Relaxed point defects in Li2GeSe3 (P21/c)

Each is one defect in a periodic cell, named by the atoms that it adds and removes. Nearby atoms may have rearranged, and its site needn't be the most stable one. Unless it was free, the lattice is the bulk crystal's, which may come from another functional.

Ge in place of one Se atom (Ge13Li24Se35, charge -2), loosely relaxed in r2SCAN+rVV10:
72
Lattice="-1.3519 0 -10.9169 10.0007 0 -5.7606 0 -13.8537 0" pbc="T T T"
Li 6.496 -1.891 -14.459
Se 6.026 -13.075 -14.059
Li 5.83 -7.709 -14.109
Se 6.349 -4.972 -14.132
Li 8.636 -6.327 -13.905
Li 7.814 -11.389 -13.621
Se 8.694 -0.923 -13.473
Se 8.25 -8.834 -13.405
Ge 3.209 -2.413 -13.046
Se 2.893 -11.594 -12.538
Se 2.662 -4.725 -12.539
Ge 2.73 -9.305 -11.839
Se 4.54 -7.871 -11.822
Li 5.228 -4.712 -11.811
Se 4.913 -2.011 -11.489
Li 7.246 -0.57 -11.441
Li 4.507 -13.118 -11.277
Se 6.872 -11.903 -10.983
Li 0.044 -0.45 -10.971
Li 6.529 -9.135 -10.774
Se 7.172 -5.979 -10.678
Se -0.611 -11.797 -10.417
Se -0.094 -6.063 -10.354
Ge 8.961 -4.573 -10.368
Ge 1.764 -4.697 -10.267
Li -0.749 -9.13 -10.061
Se 8.597 -2.239 -9.847
Se 1.364 -2.397 -9.675
Se 1.878 -9.292 -9.561
Se 8.877 -9.179 -9.587
Se 2.949 -13.083 -9.208
Ge 8.274 -11.474 -9.159
Li 3.96 -2.486 -9.116
Ge 1.174 -11.545 -8.828
Se 3.468 -5.131 -8.711
Li 5.804 -6.27 -8.606
Se 5.335 -8.733 -8.227
Li 4.337 -11.149 -8.021
Se 5.716 -0.919 -8.035
Li 3.045 -7.632 -7.886
Ge 7.527 -2.266 -7.623
Ge 0.432 -2.371 -7.405
Se 7.089 -4.587 -7.08
Se 7.04 -11.643 -7.047
Li 3.58 -0.02 -6.879
Se 0.056 -4.676 -6.788
Ge 0.532 -11.831 -6.436
Ge 6.712 -9.341 -6.42
Li 2.658 -4.546 -6.312
Li 9.578 -4.408 -6.229
Ge -0.032 -9.418 -6.059
Se 8.474 -7.902 -5.92
Se 1.574 -7.7 -5.854
Se 2.193 -1.953 -5.895
Se 9.064 -1.803 -5.92
Se 2.883 -11.638 -5.789
Li 8.516 -13.133 -5.405
Se 4.392 -6.082 -5.193
Ge 6.095 -4.561 -4.844
Li 3.149 -9.35 -4.678
Li 1.959 -13.571 -4.472
Se 5.378 -2.305 -4.407
Se 5.695 -9.558 -4.28
Ge 5.305 -12.086 -3.933
Li 2.595 -6.482 -3.467
Li 1.162 -2.528 -3.48
Se 0.011 -12.941 -2.97
Se 0.541 -5.025 -2.93
Se 2.253 -8.754 -2.316
Se 2.752 -0.949 -2.237
Li 0.051 -7.458 -2.051
Li 1.638 -11.267 -1.88

Ge in place of one Se atom (Ge13Li24Se35, charge -1, atomic moments summing to 0.6 μB), relaxed in r2SCAN+rVV10:
72
Lattice="-1.3519 0 -10.9169 10.0007 0 -5.7606 0 -13.8537 0" pbc="T T T"
Li 6.509 -2.051 -14.414
Se 5.783 -13.045 -14.241
Li 5.865 -7.643 -14.086
Se 6.339 -4.966 -14.136
Li 8.65 -6.349 -13.863
Li 7.704 -11.404 -13.741
Se 8.245 -8.892 -13.376
Se 8.636 -0.884 -13.407
Ge 3.211 -2.412 -13.072
Se 2.878 -11.567 -12.469
Se 2.636 -4.709 -12.54
Ge 2.692 -9.239 -11.816
Se 4.535 -7.859 -11.823
Li 5.2 -4.746 -11.797
Se 4.92 -2.009 -11.521
Li 4.54 -13.163 -11.314
Li 7.279 -0.646 -11.281
Se 6.905 -11.935 -11.041
Li 0.005 -0.479 -11.02
Li 6.574 -9.136 -10.869
Se 7.183 -5.992 -10.694
Ge 8.974 -4.591 -10.367
Se -0.616 -11.831 -10.319
Se -0.102 -6.064 -10.345
Ge 1.743 -4.679 -10.267
Li -0.777 -9.151 -10.024
Se 8.654 -2.263 -9.807
Se 1.331 -2.369 -9.678
Se 1.837 -9.254 -9.551
Se 8.879 -9.185 -9.582
Se 3.019 -13.033 -9.199
Ge 8.28 -11.479 -9.192
Li 3.959 -2.471 -9.148
Ge 1.233 -11.535 -8.79
Se 3.468 -5.103 -8.734
Li 5.799 -6.266 -8.637
Se 5.327 -8.739 -8.264
Se 5.759 -0.919 -8.081
Li 4.48 -11.214 -8.01
Li 3.051 -7.596 -7.897
Ge 7.538 -2.294 -7.616
Ge 0.384 -2.345 -7.416
Se 7.044 -11.627 -7.072
Se 7.089 -4.609 -7.085
Li 3.637 -0.114 -6.896
Se 0.041 -4.651 -6.798
Ge 6.723 -9.315 -6.477
Ge 0.653 -11.869 -6.369
Li 2.662 -4.522 -6.334
Li 9.58 -4.416 -6.231
Ge -0.026 -9.459 -6.033
Se 8.471 -7.899 -5.898
Se 1.538 -7.707 -5.886
Se 2.162 -1.952 -5.918
Se 9.05 -1.824 -5.893
Se 3.145 -11.761 -5.645
Li 8.48 -13.173 -5.495
Se 4.378 -6.097 -5.215
Ge 6.081 -4.578 -4.857
Li 3.111 -9.31 -4.727
Li 1.916 -13.65 -4.479
Se 5.367 -2.322 -4.434
Se 5.655 -9.373 -4.308
Ge 5.206 -11.737 -3.818
Li 2.609 -6.467 -3.463
Li 1.21 -2.571 -3.461
Se 0.016 -12.93 -2.944
Se 0.552 -5.049 -2.932
Se 2.243 -8.763 -2.342
Se 2.771 -0.928 -2.25
Li 0.086 -7.425 -1.995
Li 1.577 -11.244 -1.804

Ge in place of one Li atom (Ge13Li23Se36, charge +3), loosely relaxed in r2SCAN+rVV10:
72
Lattice="-1.3519 0 -10.9169 10.0007 0 -5.7606 0 -13.8537 0" pbc="T T T"
Li 6.815 -2.532 -14.6
Se 5.503 -13.169 -14.313
Se 6.375 -5.086 -14.185
Li 5.776 -7.574 -13.886
Li 8.713 -6.269 -13.795
Se 8.074 -8.967 -13.562
Se 8.459 -0.789 -13.576
Li 7.392 -11.596 -13.294
Ge 3.272 -2.433 -13.015
Se 2.688 -4.687 -12.441
Se 2.931 -11.476 -12.303
Ge 2.63 -9.1 -11.821
Li 5.299 -4.75 -11.8
Se 4.501 -7.795 -11.663
Li 7.074 -0.699 -11.471
Se 4.952 -2.075 -11.422
Li 4.118 -13.505 -11.112
Li 0.255 -0.491 -11.06
Se 6.633 -12.033 -10.799
Se 7.419 -6.055 -10.84
Li 6.233 -9.364 -10.642
Se -0.614 -11.853 -10.548
Ge 9.028 -4.469 -10.37
Se -0.046 -6.04 -10.285
Li -0.955 -9.183 -10.227
Ge 1.785 -4.661 -10.177
Se 8.395 -2.211 -9.849
Se 8.743 -9.139 -9.697
Se 1.605 -9.133 -9.588
Se 1.517 -2.272 -9.612
Ge 8.292 -11.444 -9.273
Ge 1.232 -11.471 -9.164
Li 4.115 -2.61 -9.032
Se 2.873 -13.027 -8.885
Li 5.828 -6.5 -8.861
Se 3.552 -5.14 -8.702
Li 5.114 -11.766 -8.412
Se 5.236 -9.034 -8.193
Li 3.069 -7.639 -8.043
Se 5.61 -0.92 -7.827
Ge 7.425 -2.329 -7.63
Ge 0.318 -2.098 -7.528
Se 7.007 -4.658 -7.158
Se 7.459 -11.697 -7.022
Se 0.106 -11.542 -6.838
Se 0.137 -4.356 -6.79
Ge 6.827 -9.391 -6.526
Li 2.597 -4.992 -6.368
Li 9.539 -4.553 -6.318
Ge -0.298 -9.132 -6.155
Se 8.456 -7.827 -6.079
Se 9.196 -1.895 -6.138
Se 1.487 -7.715 -6.027
Se 1.741 -1.34 -5.718
Li 4.366 -0.643 -5.697
Se 3.604 -11.802 -5.456
Ge 1.469 -12.872 -5.318
Li 8.649 -13.42 -5.214
Se 4.385 -6.271 -5.11
Ge 6.09 -4.735 -4.902
Li 3.293 -9.072 -4.826
Se 5.81 -9.407 -4.296
Se 5.535 -2.459 -4.348
Ge 5.216 -11.589 -3.576
Se 0.273 -12.798 -3.251
Li 2.789 -6.223 -3.182
Se 0.629 -4.872 -2.965
Li 0.788 -2.217 -2.803
Se 2.289 -8.687 -2.473
Se 2.977 -0.804 -2.304
Li 0.075 -7.324 -2.215
Li 1.734 -11.131 -1.901

Ge in place of one Li atom (Ge13Li23Se36, charge +1), loosely relaxed in r2SCAN+rVV10:
72
Lattice="-1.3519 0 -10.9169 10.0007 0 -5.7606 0 -13.8537 0" pbc="T T T"
Se 5.712 -12.968 -14.489
Li 6.719 -2.425 -14.474
Se 6.279 -5.054 -14.148
Li 8.621 -6.3 -14.035
Li 5.775 -7.592 -13.749
Se 8.041 -9.088 -13.56
Ge 7.987 -11.952 -13.427
Se 8.509 -0.907 -13.332
Ge 3.228 -2.318 -13.056
Se 2.698 -4.597 -12.473
Se 3.048 -11.533 -12.398
Ge 2.611 -9.231 -11.796
Li 5.272 -4.61 -11.746
Se 4.37 -7.766 -11.644
Se 4.884 -1.917 -11.448
Li -0.013 -0.656 -11.204
Li 7.171 -0.75 -11.184
Li 4.402 -13.24 -11.037
Se 6.744 -11.992 -11.007
Se 7.228 -6.08 -10.776
Li 6.26 -9.198 -10.591
Se -0.487 -12.025 -10.471
Se 0.05 -6.067 -10.376
Ge 8.994 -4.648 -10.408
Li -0.911 -9.361 -10.234
Ge 1.783 -4.555 -10.212
Se 8.593 -2.35 -9.813
Se 8.788 -9.246 -9.734
Se 1.335 -2.235 -9.65
Se 1.661 -9.246 -9.542
Ge 8.253 -11.523 -9.227
Ge 1.298 -11.577 -9.001
Li 3.935 -2.294 -9.024
Se 3.115 -12.972 -8.876
Li 5.735 -6.258 -8.765
Se 3.512 -4.943 -8.679
Se 5.217 -8.707 -8.182
Li 2.951 -7.443 -8.022
Se 5.874 -0.872 -7.965
Li 4.533 -11.222 -7.68
Ge 7.557 -2.406 -7.611
Ge 0.394 -2.265 -7.404
Se 7.088 -11.526 -7.098
Se 7.022 -4.692 -7.101
Se -0.002 -4.584 -6.871
Se 0.545 -11.603 -6.64
Ge 6.774 -9.199 -6.501
Li 9.572 -4.628 -6.338
Li 2.591 -4.434 -6.289
Ge -0.247 -9.335 -6.201
Se 8.6 -7.857 -6.11
Li 4.277 -0.483 -6.055
Se 1.394 -7.74 -6.027
Se 9.135 -1.996 -5.93
Li 8.413 -13.346 -5.798
Se 2.086 -1.879 -5.835
Se 3.611 -11.884 -5.29
Se 4.226 -6.035 -5.14
Ge 6.019 -4.616 -4.877
Li 3.136 -9.265 -4.847
Li 1.677 -13.47 -4.745
Se 5.535 -2.294 -4.374
Se 5.715 -9.167 -4.292
Ge 5.303 -11.472 -3.728
Li 1.168 -2.546 -3.409
Li 2.816 -6.353 -3.09
Se -0.056 -13.009 -2.995
Se 0.58 -5.096 -2.987
Se 2.25 -8.833 -2.434
Li 0.033 -7.52 -2.36
Se 2.808 -0.845 -2.339
Li 1.773 -11.416 -2.026

Ge in place of one Li atom (Ge13Li23Se36, charge +2, atomic moments summing to 0.6 μB), loosely relaxed in r2SCAN+rVV10:
72
Lattice="-1.3519 0 -10.9169 10.0007 0 -5.7606 0 -13.8537 0" pbc="T T T"
Se 5.853 -12.895 -14.49
Li 6.646 -2.391 -14.455
Li 8.588 -6.116 -14.093
Se 6.223 -5.046 -14.138
Li 5.749 -7.578 -13.728
Se 7.964 -9.308 -13.539
Ge 8.021 -12.011 -13.359
Se 8.441 -0.927 -13.183
Ge 3.208 -2.305 -13.075
Se 2.65 -4.565 -12.483
Se 3.064 -11.533 -12.391
Ge 2.601 -9.228 -11.814
Li 5.231 -4.595 -11.745
Se 4.338 -7.741 -11.632
Se 4.884 -1.916 -11.486
Li -0.058 -0.675 -11.18
Li 4.351 -13.283 -11.055
Se 6.791 -12.006 -11.021
Se 7.24 -6.09 -10.862
Li 7.141 -0.747 -10.927
Li 6.258 -9.13 -10.577
Se 0.063 -6.073 -10.376
Ge 9.024 -4.685 -10.438
Se -0.561 -12.066 -10.292
Li -0.944 -9.371 -10.235
Ge 1.768 -4.527 -10.212
Se 8.657 -2.396 -9.798
Se 8.796 -9.23 -9.741
Se 1.638 -9.243 -9.564
Se 1.323 -2.198 -9.63
Ge 8.294 -11.507 -9.221
Ge 1.32 -11.554 -8.976
Li 3.959 -2.301 -9.049
Se 3.132 -12.956 -8.87
Li 5.736 -6.261 -8.838
Se 3.531 -4.907 -8.714
Se 5.205 -8.694 -8.185
Li 2.948 -7.399 -8.062
Se 5.961 -0.852 -8.036
Li 4.556 -11.198 -7.684
Ge 7.602 -2.438 -7.621
Ge 0.405 -2.22 -7.383
Se 7.095 -11.497 -7.116
Se 6.994 -4.698 -7.118
Se 0.026 -4.551 -6.896
Se 0.529 -11.611 -6.615
Ge 6.777 -9.16 -6.513
Li 9.564 -4.677 -6.375
Li 2.626 -4.417 -6.317
Ge -0.263 -9.334 -6.205
Li 4.266 -0.464 -6.196
Se 8.609 -7.834 -6.108
Se 1.346 -7.715 -6.088
Li 8.331 -13.433 -5.935
Se 9.134 -2.043 -5.893
Se 2.131 -1.87 -5.849
Se 3.694 -11.92 -5.283
Se 4.21 -6.057 -5.158
Li 3.119 -9.27 -4.879
Ge 5.988 -4.62 -4.893
Li 1.805 -13.492 -4.638
Se 5.469 -2.281 -4.415
Se 5.72 -9.139 -4.299
Ge 5.359 -11.428 -3.708
Li 1.226 -2.581 -3.412
Li 2.84 -6.399 -3.074
Se -0.048 -13.023 -2.982
Se 0.603 -5.133 -3.015
Se 2.219 -8.894 -2.441
Li 0.056 -7.534 -2.359
Se 2.796 -0.813 -2.296
Li 1.753 -11.459 -1.946
